Relaxed structures from a DFT study of cyclo[C(CHCH3)CHCHCHCH] adsorbed on Si-terminated CoSi2(111) precovered with 16.1 Si per nm²

They can include metastable forms and reference structures, such as a clean host or a free molecule. Learned potentials proposed many of the starting structures, and made any amorphous part.

A slab (Co48Si120), relaxed in rev-vdW-DF2 with the first 72 atoms held:
168
Lattice="13.1029 0 0 -6.5515 11.3475 0 0 0 27.5" pbc="T T F"
Si 4.368 0 6
Si 10.919 0 6
Si 1.092 1.891 6
Si 7.643 1.891 6
Si -2.184 3.783 6
Si 4.368 3.783 6
Si 1.092 5.674 6
Si 7.643 5.674 6
Si -2.184 7.565 6
Si 4.368 7.565 6
Si -5.46 9.456 6
Si 1.092 9.456 6
Co 2.184 0 6.772
Co 8.735 0 6.772
Co -1.092 1.891 6.772
Co 5.46 1.891 6.772
Co 2.184 3.783 6.772
Co 8.735 3.783 6.772
Co -1.092 5.674 6.772
Co 5.459 5.674 6.772
Co -4.368 7.565 6.772
Co 2.184 7.565 6.772
Co -1.092 9.456 6.772
Co 5.459 9.456 6.772
Si 0 0 7.544
Si 6.551 0 7.544
Si 3.276 1.891 7.544
Si 9.827 1.891 7.544
Si 0 3.783 7.544
Si 6.551 3.783 7.544
Si -3.276 5.674 7.544
Si 3.276 5.674 7.544
Si 0 7.565 7.544
Si 6.551 7.565 7.544
Si -3.276 9.456 7.544
Si 3.276 9.456 7.544
Si 2.184 0 9.088
Si 8.735 0 9.088
Si -1.092 1.891 9.088
Si 5.46 1.891 9.088
Si 2.184 3.783 9.088
Si 8.735 3.783 9.088
Si -1.092 5.674 9.088
Si 5.459 5.674 9.088
Si -4.368 7.565 9.088
Si 2.184 7.565 9.088
Si -1.092 9.456 9.088
Si 5.459 9.456 9.088
Co 0 0 9.861
Co 6.551 0 9.861
Co 3.276 1.891 9.861
Co 9.827 1.891 9.861
Co 0 3.783 9.861
Co 6.551 3.783 9.861
Co -3.276 5.674 9.861
Co 3.276 5.674 9.861
Co 0 7.565 9.861
Co 6.551 7.565 9.861
Co -3.276 9.456 9.861
Co 3.276 9.456 9.861
Si 4.368 0 10.633
Si 10.919 0 10.633
Si 1.092 1.891 10.633
Si 7.643 1.891 10.633
Si -2.184 3.783 10.633
Si 4.368 3.783 10.633
Si 1.092 5.674 10.633
Si 7.643 5.674 10.633
Si -2.184 7.565 10.633
Si 4.368 7.565 10.633
Si -5.46 9.456 10.633
Si 1.092 9.456 10.633
Si 6.551 -0.001 12.178
Si 3.275 1.89 12.178
Si 9.826 1.89 12.178
Si 0 3.781 12.178
Si 6.551 3.781 12.178
Si -3.276 5.673 12.178
Si 3.275 5.673 12.178
Si -0.001 7.564 12.178
Si 6.551 7.563 12.178
Si -3.277 9.455 12.178
Si 3.275 9.455 12.178
Si 6.551 11.346 12.178
Co 4.367 -0.001 12.948
Co 10.918 -0.001 12.948
Co 1.091 1.89 12.948
Co 7.643 1.891 12.948
Co -2.184 3.782 12.948
Co 4.367 3.782 12.948
Co 1.091 5.674 12.948
Co 7.643 5.673 12.948
Co -2.184 7.565 12.947
Co 4.367 7.564 12.948
Co -5.46 9.455 12.948
Co 1.092 9.456 12.948
Si 2.183 0 13.715
Si 8.735 0 13.715
Si -1.092 1.891 13.715
Si 5.459 1.891 13.715
Si 2.183 3.783 13.715
Si 8.735 3.782 13.716
Si -1.092 5.674 13.715
Si 5.46 5.673 13.715
Si -4.368 7.565 13.716
Si 2.183 7.565 13.715
Si -1.092 9.456 13.715
Si 5.459 9.456 13.715
Si 4.367 0 15.251
Si 10.919 0 15.25
Si 1.092 1.891 15.25
Si 7.643 1.892 15.251
Si -2.184 3.783 15.251
Si 4.367 3.782 15.251
Si 1.092 5.674 15.251
Si 7.643 5.673 15.251
Si -2.184 7.565 15.251
Si 4.367 7.565 15.251
Si -5.46 9.456 15.251
Si 1.092 9.456 15.251
Co 2.183 0 16.053
Co 8.735 0.001 16.053
Co -1.092 1.892 16.053
Co 5.46 1.892 16.053
Co 2.183 3.783 16.052
Co 8.736 3.782 16.055
Co -1.091 5.675 16.053
Co 5.46 5.674 16.053
Co -4.367 7.565 16.053
Co 2.183 7.566 16.054
Co -1.091 9.456 16.054
Co 5.459 9.457 16.053
Si 0.001 0.002 16.784
Si 6.552 0.002 16.784
Si 3.276 1.894 16.783
Si 9.829 1.893 16.784
Si 0.001 3.784 16.784
Si 6.552 3.784 16.784
Si -3.275 5.676 16.784
Si 3.277 5.676 16.784
Si 0.001 7.567 16.785
Si 6.552 7.567 16.783
Si -3.274 9.458 16.784
Si 3.276 9.459 16.784
Si 5.458 1.886 18.379
Si 12.008 1.887 18.378
Si 2.18 3.779 18.377
Si 8.734 3.778 18.381
Si -1.095 5.67 18.379
Si 5.456 5.669 18.379
Si 2.18 7.56 18.38
Si 8.733 7.56 18.38
Si -1.095 9.45 18.379
Si 5.456 9.452 18.379
Si -4.37 11.342 18.38
Si 2.182 11.343 18.379
Si 3.272 1.887 19.408
Si 9.825 1.886 19.416
Si -0.003 3.778 19.414
Si 6.549 3.778 19.411
Si 3.272 5.669 19.413
Si 9.825 5.669 19.414
Si -0.003 7.559 19.416
Si 6.548 7.56 19.411
Si -3.278 9.451 19.414
Si 3.272 9.451 19.412
Si -0.002 11.342 19.412
Si 6.548 11.343 19.412

A slab (Co48Si120), relaxed in rev-vdW-DF2 with the first 72 atoms held:
168
Lattice="13.1029 0 0 -6.5515 11.3475 0 0 0 27.5" pbc="T T F"
Si 4.368 0 6
Si 10.919 0 6
Si 1.092 1.891 6
Si 7.643 1.891 6
Si -2.184 3.783 6
Si 4.368 3.783 6
Si 1.092 5.674 6
Si 7.643 5.674 6
Si -2.184 7.565 6
Si 4.368 7.565 6
Si -5.46 9.456 6
Si 1.092 9.456 6
Co 2.184 0 6.772
Co 8.735 0 6.772
Co -1.092 1.891 6.772
Co 5.46 1.891 6.772
Co 2.184 3.783 6.772
Co 8.735 3.783 6.772
Co -1.092 5.674 6.772
Co 5.459 5.674 6.772
Co -4.368 7.565 6.772
Co 2.184 7.565 6.772
Co -1.092 9.456 6.772
Co 5.459 9.456 6.772
Si 0 0 7.544
Si 6.551 0 7.544
Si 3.276 1.891 7.544
Si 9.827 1.891 7.544
Si 0 3.783 7.544
Si 6.551 3.783 7.544
Si -3.276 5.674 7.544
Si 3.276 5.674 7.544
Si 0 7.565 7.544
Si 6.551 7.565 7.544
Si -3.276 9.456 7.544
Si 3.276 9.456 7.544
Si 2.184 0 9.088
Si 8.735 0 9.088
Si -1.092 1.891 9.088
Si 5.46 1.891 9.088
Si 2.184 3.783 9.088
Si 8.735 3.783 9.088
Si -1.092 5.674 9.088
Si 5.459 5.674 9.088
Si -4.368 7.565 9.088
Si 2.184 7.565 9.088
Si -1.092 9.456 9.088
Si 5.459 9.456 9.088
Co 0 0 9.861
Co 6.551 0 9.861
Co 3.276 1.891 9.861
Co 9.827 1.891 9.861
Co 0 3.783 9.861
Co 6.551 3.783 9.861
Co -3.276 5.674 9.861
Co 3.276 5.674 9.861
Co 0 7.565 9.861
Co 6.551 7.565 9.861
Co -3.276 9.456 9.861
Co 3.276 9.456 9.861
Si 4.368 0 10.633
Si 10.919 0 10.633
Si 1.092 1.891 10.633
Si 7.643 1.891 10.633
Si -2.184 3.783 10.633
Si 4.368 3.783 10.633
Si 1.092 5.674 10.633
Si 7.643 5.674 10.633
Si -2.184 7.565 10.633
Si 4.368 7.565 10.633
Si -5.46 9.456 10.633
Si 1.092 9.456 10.633
Si 0.001 0.002 12.153
Si 3.272 1.885 12.174
Si 9.828 1.893 12.153
Si -0.004 3.776 12.174
Si 6.553 3.785 12.153
Si 3.277 5.676 12.153
Si 9.823 5.667 12.174
Si 0.001 7.567 12.153
Si 6.548 7.559 12.174
Si 3.272 9.45 12.174
Si -3.275 9.458 12.153
Si -0.004 11.341 12.174
Co 10.933 0.025 12.944
Co 7.657 1.916 12.944
Co 4.382 3.807 12.944
Co 1.106 5.698 12.944
Co -2.17 7.59 12.944
Co -5.446 9.481 12.944
Co 1.079 1.87 12.995
Co 10.906 3.761 12.995
Co 7.631 5.652 12.995
Co 4.355 7.543 12.995
Co 1.079 9.435 12.995
Co -2.196 11.326 12.995
Si 2.183 -0.001 13.747
Si 8.739 0.007 13.653
Si -1.092 1.891 13.747
Si 5.463 1.898 13.653
Si 2.188 3.789 13.653
Si 8.735 3.782 13.748
Si -1.088 5.68 13.652
Si 5.459 5.673 13.748
Si -4.364 7.572 13.652
Si 2.183 7.564 13.747
Si -1.093 9.455 13.747
Si 5.463 9.463 13.652
Si 10.943 0.041 15.21
Si 7.667 1.933 15.211
Si 4.391 3.824 15.211
Si 1.116 5.715 15.21
Si -2.16 7.606 15.21
Si -5.436 9.497 15.21
Si 1.049 1.818 15.277
Si 10.876 3.709 15.277
Si 7.6 5.6 15.277
Si 4.325 7.491 15.277
Si 1.049 9.383 15.277
Si -2.226 11.274 15.277
Co 8.735 0 15.969
Co 5.459 1.891 15.97
Co 2.184 3.783 15.97
Co -1.092 5.674 15.969
Co -4.368 7.565 15.969
Co 5.459 9.457 15.969
Co 11.987 1.85 16.339
Co 8.711 3.742 16.34
Co 5.436 5.633 16.34
Co 2.16 7.524 16.339
Co -1.116 9.415 16.339
Co -4.391 11.306 16.339
Si 6.564 0.022 16.47
Si 3.288 1.913 16.47
Si 0.013 3.805 16.47
Si -3.263 5.696 16.469
Si 6.564 7.588 16.47
Si 3.288 9.478 16.47
Si 9.771 1.794 16.826
Si 6.495 3.685 16.826
Si 3.219 5.576 16.826
Si -0.057 7.467 16.825
Si -3.332 9.358 16.826
Si 6.495 11.25 16.825
Si 5.241 1.512 18.28
Si 1.965 3.403 18.28
Si -1.312 5.294 18.28
Si 8.516 7.184 18.279
Si 5.24 9.077 18.28
Si 1.965 10.969 18.28
Si 11.607 1.19 18.597
Si 8.329 3.079 18.597
Si 5.054 4.972 18.597
Si 1.779 6.865 18.597
Si -1.496 8.756 18.596
Si -4.772 10.647 18.597
Si 9.475 5.064 18.749
Si 2.925 1.284 18.753
Si -0.351 3.175 18.752
Si 6.2 6.956 18.751
Si 2.925 8.849 18.752
Si -0.35 10.74 18.753
Si 9.47 1.27 19.683
Si 6.193 3.162 19.683
Si 2.917 5.053 19.683
Si -0.359 6.944 19.682
Si -3.634 8.834 19.681
Si 6.193 10.726 19.682

A slab (C7Co48H8Si120), relaxed in rev-vdW-DF2 with the first 72 atoms held:
183
Lattice="13.1029 0 0 -6.5515 11.3475 0 0 0 30" pbc="T T F"
Si 4.368 0 6
Si 10.919 0 6
Si 1.092 1.891 6
Si 7.643 1.891 6
Si -2.184 3.783 6
Si 4.368 3.783 6
Si 1.092 5.674 6
Si 7.643 5.674 6
Si -2.184 7.565 6
Si 4.368 7.565 6
Si -5.46 9.456 6
Si 1.092 9.456 6
Co 2.184 0 6.772
Co 8.735 0 6.772
Co -1.092 1.891 6.772
Co 5.46 1.891 6.772
Co 2.184 3.783 6.772
Co 8.735 3.783 6.772
Co -1.092 5.674 6.772
Co 5.459 5.674 6.772
Co -4.368 7.565 6.772
Co 2.184 7.565 6.772
Co -1.092 9.456 6.772
Co 5.459 9.456 6.772
Si 0 0 7.544
Si 6.551 0 7.544
Si 3.276 1.891 7.544
Si 9.827 1.891 7.544
Si 0 3.783 7.544
Si 6.551 3.783 7.544
Si -3.276 5.674 7.544
Si 3.276 5.674 7.544
Si 0 7.565 7.544
Si 6.551 7.565 7.544
Si -3.276 9.456 7.544
Si 3.276 9.456 7.544
Si 2.184 0 9.088
Si 8.735 0 9.088
Si -1.092 1.891 9.088
Si 5.46 1.891 9.088
Si 2.184 3.783 9.088
Si 8.735 3.783 9.088
Si -1.092 5.674 9.088
Si 5.459 5.674 9.088
Si -4.368 7.565 9.088
Si 2.184 7.565 9.088
Si -1.092 9.456 9.088
Si 5.459 9.456 9.088
Co 0 0 9.861
Co 6.551 0 9.861
Co 3.276 1.891 9.861
Co 9.827 1.891 9.861
Co 0 3.783 9.861
Co 6.551 3.783 9.861
Co -3.276 5.674 9.861
Co 3.276 5.674 9.861
Co 0 7.565 9.861
Co 6.551 7.565 9.861
Co -3.276 9.456 9.861
Co 3.276 9.456 9.861
Si 4.368 0 10.633
Si 10.919 0 10.633
Si 1.092 1.891 10.633
Si 7.643 1.891 10.633
Si -2.184 3.783 10.633
Si 4.368 3.783 10.633
Si 1.092 5.674 10.633
Si 7.643 5.674 10.633
Si -2.184 7.565 10.633
Si 4.368 7.565 10.633
Si -5.46 9.456 10.633
Si 1.092 9.456 10.633
Si 6.552 0 12.177
Si 3.278 1.889 12.176
Si 9.825 1.888 12.17
Si 0.004 3.783 12.173
Si 6.548 3.782 12.178
Si -3.28 5.68 12.168
Si 3.276 5.672 12.177
Si 0.001 7.571 12.18
Si 6.551 7.562 12.177
Si -3.277 9.451 12.177
Si 3.274 9.456 12.176
Si 6.554 11.337 12.181
Co 1.099 1.888 12.943
Co -2.185 3.786 12.934
Co 1.097 5.676 12.95
Co 4.365 7.567 12.942
Co -2.185 11.343 12.942
Co 4.363 11.341 12.947
Co 7.643 1.885 12.953
Co 4.363 3.781 12.953
Co 7.642 5.679 12.954
Co -2.187 7.569 12.955
Co 7.647 9.444 12.962
Co 1.096 9.465 12.961
Si 8.737 0.002 13.739
Si -1.088 1.884 13.683
Si 5.452 1.888 13.709
Si 2.184 3.781 13.726
Si 8.726 3.783 13.695
Si -1.087 5.683 13.696
Si 5.452 5.674 13.709
Si -4.366 7.56 13.743
Si 2.187 7.573 13.716
Si 5.463 9.449 13.716
Si -1.089 9.461 13.718
Si -4.364 11.337 13.713
Si 1.112 1.854 15.228
Si 7.605 1.878 15.241
Si 10.907 3.78 15.194
Si 1.11 5.694 15.235
Si 7.609 5.673 15.243
Si -2.179 7.583 15.245
Si 4.361 7.564 15.244
Si -2.193 11.334 15.243
Si 4.372 11.306 15.234
Si 4.348 3.775 15.255
Si 7.65 9.427 15.265
Si 1.097 9.467 15.264
Co 12.01 1.877 16.033
Co 8.743 0.014 16.129
Co 5.436 1.876 16.056
Co 2.163 3.773 16.106
Co 8.721 3.776 16.061
Co -1.091 5.669 16.06
Co 5.438 5.676 16.052
Co 8.743 7.536 16.134
Co 2.184 7.571 16.068
Co 5.462 9.442 16.069
Co -1.091 9.46 16.067
Co -4.369 11.328 16.066
Si -0.016 3.772 16.539
Si 9.837 1.903 16.565
Si 9.836 5.65 16.603
Si 6.545 0.003 16.799
Si 3.263 1.876 16.795
Si 6.516 3.778 16.75
Si 3.265 5.676 16.791
Si 0.005 7.577 16.767
Si 6.544 7.553 16.8
Si -3.271 9.45 16.805
Si 3.283 9.453 16.806
Si 6.556 11.329 16.762
Si 12.028 1.844 18.32
Si 5.435 1.861 18.376
Si 2.205 3.759 18.444
Si 8.688 3.762 18.355
Si -1.067 5.679 18.358
Si 5.436 5.674 18.372
Si 2.183 7.554 18.392
Si 5.463 9.432 18.392
Si -1.098 9.455 18.388
Si -4.372 11.321 18.39
Si 8.734 7.538 18.486
Si 2.176 11.324 18.477
Si 9.872 1.939 19.327
Si -0.042 3.748 19.294
Si 6.493 3.768 19.365
Si 9.88 5.564 19.357
Si 3.282 5.675 19.444
Si 0.003 7.581 19.413
Si 3.29 9.415 19.449
Si -3.268 9.455 19.45
Si 6.556 11.314 19.424
Si 3.281 1.844 19.451
Si 6.522 7.541 19.451
Si -0.032 11.335 19.452
C -0.561 3.644 21.202
C 10.197 2.517 21.296
C -2.026 3.689 21.264
C 10.24 4.872 21.367
H -0.214 2.633 21.482
H 10.604 1.595 21.734
C 8.882 3.029 21.748
H -0.059 5.733 21.67
C 8.909 4.385 21.787
H -2.444 5.791 21.796
H 8.016 2.396 21.937
H 1.269 4.588 21.915
C 0.18 4.715 22.012
H 8.068 5.04 22.014
H -0.085 4.638 23.079

A slab (C7Co48H8Si120), relaxed in rev-vdW-DF2 with the first 72 atoms held:
183
Lattice="13.1029 0 0 -6.5515 11.3475 0 0 0 30" pbc="T T F"
Si 4.368 0 6
Si 10.919 0 6
Si 1.092 1.891 6
Si 7.643 1.891 6
Si -2.184 3.783 6
Si 4.368 3.783 6
Si 1.092 5.674 6
Si 7.643 5.674 6
Si -2.184 7.565 6
Si 4.368 7.565 6
Si -5.46 9.456 6
Si 1.092 9.456 6
Co 2.184 0 6.772
Co 8.735 0 6.772
Co -1.092 1.891 6.772
Co 5.46 1.891 6.772
Co 2.184 3.783 6.772
Co 8.735 3.783 6.772
Co -1.092 5.674 6.772
Co 5.459 5.674 6.772
Co -4.368 7.565 6.772
Co 2.184 7.565 6.772
Co -1.092 9.456 6.772
Co 5.459 9.456 6.772
Si 0 0 7.544
Si 6.551 0 7.544
Si 3.276 1.891 7.544
Si 9.827 1.891 7.544
Si 0 3.783 7.544
Si 6.551 3.783 7.544
Si -3.276 5.674 7.544
Si 3.276 5.674 7.544
Si 0 7.565 7.544
Si 6.551 7.565 7.544
Si -3.276 9.456 7.544
Si 3.276 9.456 7.544
Si 2.184 0 9.088
Si 8.735 0 9.088
Si -1.092 1.891 9.088
Si 5.46 1.891 9.088
Si 2.184 3.783 9.088
Si 8.735 3.783 9.088
Si -1.092 5.674 9.088
Si 5.459 5.674 9.088
Si -4.368 7.565 9.088
Si 2.184 7.565 9.088
Si -1.092 9.456 9.088
Si 5.459 9.456 9.088
Co 0 0 9.861
Co 6.551 0 9.861
Co 3.276 1.891 9.861
Co 9.827 1.891 9.861
Co 0 3.783 9.861
Co 6.551 3.783 9.861
Co -3.276 5.674 9.861
Co 3.276 5.674 9.861
Co 0 7.565 9.861
Co 6.551 7.565 9.861
Co -3.276 9.456 9.861
Co 3.276 9.456 9.861
Si 4.368 0 10.633
Si 10.919 0 10.633
Si 1.092 1.891 10.633
Si 7.643 1.891 10.633
Si -2.184 3.783 10.633
Si 4.368 3.783 10.633
Si 1.092 5.674 10.633
Si 7.643 5.674 10.633
Si -2.184 7.565 10.633
Si 4.368 7.565 10.633
Si -5.46 9.456 10.633
Si 1.092 9.456 10.633
Si -0.001 0.003 12.178
Si 6.547 0.002 12.175
Si 3.273 1.893 12.178
Si 9.825 1.886 12.179
Si -0.005 3.777 12.175
Si 6.553 3.772 12.18
Si 3.28 5.669 12.178
Si 9.821 5.669 12.178
Si -0.003 7.564 12.176
Si 6.56 7.562 12.174
Si -3.284 9.456 12.178
Si 3.28 9.459 12.177
Co 4.363 0.002 12.944
Co 10.915 3.777 12.946
Co 1.09 5.664 12.935
Co -2.187 7.564 12.941
Co 4.38 7.566 12.939
Co 1.09 9.465 12.937
Co 10.919 -0.001 12.957
Co 1.092 1.895 12.957
Co 7.646 1.882 12.96
Co 4.367 3.78 12.953
Co 7.64 5.666 12.954
Co 7.638 9.458 12.957
Si 2.182 0.002 13.719
Si 8.736 0 13.736
Si -1.09 1.895 13.72
Si 5.462 1.884 13.718
Si 2.184 3.78 13.727
Si 8.733 3.776 13.723
Si -1.1 5.671 13.702
Si 5.466 5.667 13.719
Si 2.181 7.565 13.672
Si 8.732 7.562 13.709
Si -1.101 9.457 13.702
Si 5.466 9.461 13.725
Si 10.933 0.019 15.247
Si 4.382 3.749 15.244
Si 10.91 3.773 15.249
Si 1.056 5.652 15.219
Si -2.194 7.558 15.239
Si 4.399 7.557 15.214
Si 1.055 9.462 15.22
Si -2.189 11.345 15.246
Si 1.093 1.893 15.262
Si 7.648 1.872 15.265
Si 7.637 5.662 15.257
Si 7.635 9.455 15.26
Co -1.102 5.664 16.048
Co 2.168 7.557 15.995
Co 8.73 7.559 16.044
Co -1.102 9.454 16.048
Co 2.182 0.001 16.058
Co -1.091 1.896 16.069
Co 5.464 1.876 16.068
Co 2.19 3.789 16.098
Co 8.73 3.769 16.065
Co 5.449 5.665 16.095
Co 5.448 9.451 16.106
Co 2.191 11.324 16.115
Si 3.264 9.428 16.547
Si 3.264 5.687 16.555
Si -0.018 7.561 16.743
Si 0.005 0.007 16.793
Si 3.28 1.887 16.796
Si 9.83 1.888 16.803
Si 0 3.787 16.798
Si 6.552 3.77 16.794
Si 9.822 5.667 16.775
Si 6.559 7.559 16.798
Si -3.281 9.454 16.773
Si -0.002 11.334 16.803
Si 2.14 7.551 18.268
Si -1.089 1.885 18.395
Si 5.464 1.878 18.393
Si 2.19 3.79 18.44
Si 8.737 3.774 18.391
Si -1.108 5.656 18.369
Si 5.476 5.67 18.425
Si -4.332 7.555 18.364
Si 5.479 9.438 18.441
Si -1.107 9.453 18.368
Si -4.361 11.336 18.384
Si 2.188 11.32 18.458
Si 3.27 5.753 19.345
Si 3.27 9.355 19.349
Si 0.02 0.006 19.424
Si 3.282 1.868 19.426
Si 9.834 1.897 19.433
Si -0.016 3.782 19.433
Si 6.565 3.757 19.434
Si 9.83 5.664 19.425
Si -0.021 7.554 19.374
Si 6.616 7.551 19.408
Si -3.274 9.445 19.425
Si -0.022 11.329 19.438
C 3.119 6.226 21.24
C 3.11 8.901 21.247
H 2.022 6.288 21.371
C 3.726 7.559 21.524
H 2.036 9.003 21.476
H 3.146 4.143 21.893
H 4.747 4.904 21.894
C 4.041 9.883 21.865
H 3.869 10.958 21.882
C 3.68 5.083 22.096
C 4.935 7.793 22.144
C 5.131 9.209 22.337
H 5.633 7.026 22.476
H 6.011 9.658 22.795
H 3.572 5.318 23.167

A slab (C7Co48H8Si120), relaxed in rev-vdW-DF2 with the first 72 atoms held:
183
Lattice="13.1029 0 0 -6.5515 11.3475 0 0 0 30" pbc="T T F"
Si 4.368 0 6
Si 10.919 0 6
Si 1.092 1.891 6
Si 7.643 1.891 6
Si -2.184 3.783 6
Si 4.368 3.783 6
Si 1.092 5.674 6
Si 7.643 5.674 6
Si -2.184 7.565 6
Si 4.368 7.565 6
Si -5.46 9.456 6
Si 1.092 9.456 6
Co 2.184 0 6.772
Co 8.735 0 6.772
Co -1.092 1.891 6.772
Co 5.46 1.891 6.772
Co 2.184 3.783 6.772
Co 8.735 3.783 6.772
Co -1.092 5.674 6.772
Co 5.459 5.674 6.772
Co -4.368 7.565 6.772
Co 2.184 7.565 6.772
Co -1.092 9.456 6.772
Co 5.459 9.456 6.772
Si 0 0 7.544
Si 6.551 0 7.544
Si 3.276 1.891 7.544
Si 9.827 1.891 7.544
Si 0 3.783 7.544
Si 6.551 3.783 7.544
Si -3.276 5.674 7.544
Si 3.276 5.674 7.544
Si 0 7.565 7.544
Si 6.551 7.565 7.544
Si -3.276 9.456 7.544
Si 3.276 9.456 7.544
Si 2.184 0 9.088
Si 8.735 0 9.088
Si -1.092 1.891 9.088
Si 5.46 1.891 9.088
Si 2.184 3.783 9.088
Si 8.735 3.783 9.088
Si -1.092 5.674 9.088
Si 5.459 5.674 9.088
Si -4.368 7.565 9.088
Si 2.184 7.565 9.088
Si -1.092 9.456 9.088
Si 5.459 9.456 9.088
Co 0 0 9.861
Co 6.551 0 9.861
Co 3.276 1.891 9.861
Co 9.827 1.891 9.861
Co 0 3.783 9.861
Co 6.551 3.783 9.861
Co -3.276 5.674 9.861
Co 3.276 5.674 9.861
Co 0 7.565 9.861
Co 6.551 7.565 9.861
Co -3.276 9.456 9.861
Co 3.276 9.456 9.861
Si 4.368 0 10.633
Si 10.919 0 10.633
Si 1.092 1.891 10.633
Si 7.643 1.891 10.633
Si -2.184 3.783 10.633
Si 4.368 3.783 10.633
Si 1.092 5.674 10.633
Si 7.643 5.674 10.633
Si -2.184 7.565 10.633
Si 4.368 7.565 10.633
Si -5.46 9.456 10.633
Si 1.092 9.456 10.633
Si 0 -0.001 12.175
Si 6.551 0 12.178
Si 3.276 1.89 12.177
Si 9.825 1.893 12.176
Si -0.002 3.782 12.177
Si 6.557 3.776 12.18
Si -3.276 5.673 12.178
Si 3.272 5.667 12.177
Si -0.009 7.566 12.18
Si 6.556 7.561 12.177
Si -3.273 9.456 12.176
Si 3.271 9.457 12.177
Co 4.37 0 12.948
Co 10.912 0.005 12.945
Co 1.092 1.891 12.946
Co -2.186 3.785 12.947
Co 4.369 3.779 12.949
Co 1.087 5.672 12.947
Co 7.647 5.672 12.949
Co 4.366 7.56 12.93
Co -5.452 9.453 12.946
Co 1.09 9.459 12.947
Co 7.646 1.884 12.96
Co -2.192 7.564 12.96
Si 2.189 0.005 13.709
Si 8.733 -0.001 13.736
Si -1.091 1.898 13.707
Si 5.462 1.889 13.722
Si 2.183 3.782 13.713
Si 8.738 3.776 13.719
Si -1.096 5.675 13.723
Si 5.462 5.665 13.705
Si -4.367 7.563 13.736
Si 2.175 7.562 13.701
Si -1.098 9.456 13.716
Si 5.462 9.46 13.686
Si 10.922 0.025 15.231
Si 1.091 1.891 15.247
Si 10.914 3.784 15.25
Si 7.657 5.639 15.239
Si 1.079 5.666 15.249
Si 4.346 7.533 15.202
Si -5.438 9.475 15.231
Si 1.06 9.451 15.238
Si 7.649 1.872 15.267
Si 4.367 3.771 15.251
Si -2.204 7.562 15.266
Si -2.182 11.344 15.252
Co 5.459 9.456 16.027
Co 2.19 0 16.058
Co 5.465 1.886 16.066
Co 12.005 1.898 16.051
Co 2.182 3.781 16.052
Co 8.737 3.77 16.07
Co -1.102 5.676 16.067
Co 5.459 5.671 16.064
Co 2.179 7.56 16.055
Co 8.708 7.557 16.117
Co -1.101 9.452 16.062
Co 2.19 11.321 16.115
Si 6.531 7.566 16.544
Si 3.285 9.437 16.567
Si 0.006 0.015 16.754
Si 3.279 1.893 16.782
Si 9.829 1.883 16.801
Si -0.002 3.787 16.78
Si 6.554 3.776 16.787
Si 3.27 5.666 16.78
Si 9.822 5.667 16.808
Si -0.006 7.564 16.782
Si -3.28 9.455 16.8
Si -0.004 11.34 16.803
Si 5.469 9.472 18.31
Si 5.451 1.882 18.393
Si 11.998 1.899 18.375
Si 2.164 3.75 18.375
Si 8.727 3.766 18.394
Si 5.433 5.649 18.38
Si -1.097 5.664 18.394
Si 2.173 7.536 18.367
Si -1.104 9.441 18.387
Si -4.363 11.34 18.383
Si 8.702 7.55 18.462
Si 2.188 11.312 18.462
Si 13.097 0.007 19.371
Si 3.267 1.879 19.427
Si 9.829 1.891 19.437
Si -0.01 3.77 19.426
Si 6.544 3.767 19.429
Si 3.245 5.63 19.403
Si 9.829 5.644 19.436
Si -0.009 7.555 19.426
Si 6.458 7.579 19.36
Si 3.336 9.381 19.357
Si -3.279 9.454 19.431
Si -0.029 11.334 19.43
C 6.012 7.692 21.273
C 3.682 9 21.26
H 3.206 8.005 21.366
H 5.579 6.706 21.515
C 5.136 8.879 21.563
H 8.176 7.352 21.919
C 7.32 8.025 21.905
H 1.86 10.011 21.91
H 3.297 11.05 21.948
C 2.939 10.024 22.127
C 5.923 9.816 22.194
C 7.255 9.294 22.396
H 5.588 10.795 22.533
H -5.032 9.839 22.87
H 3.081 9.796 23.195
